Relaxed structures from a DFT study of a free-standing (001) film of 2 cation layers cut from polar orthorhombic (Pca21) Hf0.5Zr0.5O2; polar axis c, Hf and Zr in alternate planes, with 1 × (OH⁻ added on the positive face and H⁺ added on the negative face) per 26 Å² cell

They can include metastable forms, forms that only their symmetry keeps from distorting, and reference structures, such as a clean host or a free molecule. Many lattices were held, and may come from another functional. Learned potentials proposed many of the starting structures, and made any amorphous part.

A film (2 H, 2 Hf, 9 O and 2 Zr atoms), relaxed in r2SCAN+rVV10:
15
Lattice="5.0381 0 0 -0.0016 5.2489 0 0 0 19.8" pbc="T T F"
H 3.536 4.81 7.001
O 2.829 4.136 7.112
O 4.67 0.724 7.694
O 0.606 3.176 8.008
Zr 3.868 2.534 8.306
Hf 1.204 4.992 8.409
O 2.371 1.273 9.266
O 2.796 3.902 9.607
O 4.683 1.97 10.287
O 0.381 4.647 10.317
Hf 3.545 0.239 10.729
Zr 1.489 2.738 10.751
O 2.361 1.426 11.873
O 2.706 4.115 12.109
H 2.289 4.64 12.799

A film (2 H, 2 Hf, 9 O and 2 Zr atoms), relaxed in r2SCAN+rVV10:
15
Lattice="5.0381 0 0 -0.0016 5.2489 0 0 0 19.7" pbc="T T F"
H 3.514 4.801 7.025
O 2.809 4.128 7.146
O 4.667 0.736 7.729
O 0.613 3.173 8.152
Zr 3.856 2.532 8.37
Hf 1.202 5.012 8.461
O 2.365 1.282 9.319
O 2.793 3.944 9.638
O 4.653 1.969 10.352
O 0.386 4.677 10.396
Hf 3.525 0.243 10.835
Zr 1.463 2.766 10.752
O 2.362 1.488 11.912
O 2.718 4.084 12.18
H 3.137 3.372 12.675

A film (2 H, 2 Hf, 9 O and 2 Zr atoms), relaxed in r2SCAN+rVV10:
15
Lattice="5.0381 0 0 -0.0016 5.2489 0 0 0 20.8" pbc="T T F"
H 1.778 1.133 6.975
O 1.997 0.637 7.762
O 0.431 3.435 8.752
Hf 1.239 5.152 9.38
O 4.513 0.77 9.58
Zr 4.231 2.682 10.023
O 2.686 4.008 10.454
O 2.28 1.422 10.688
O 0.22 4.244 11.33
Hf 3.602 0.189 11.794
O 4.782 1.867 11.944
Zr 1.625 2.837 12.108
O 2.748 4.133 13.052
O 2.441 1.363 13.33
H 2.064 0.628 13.825
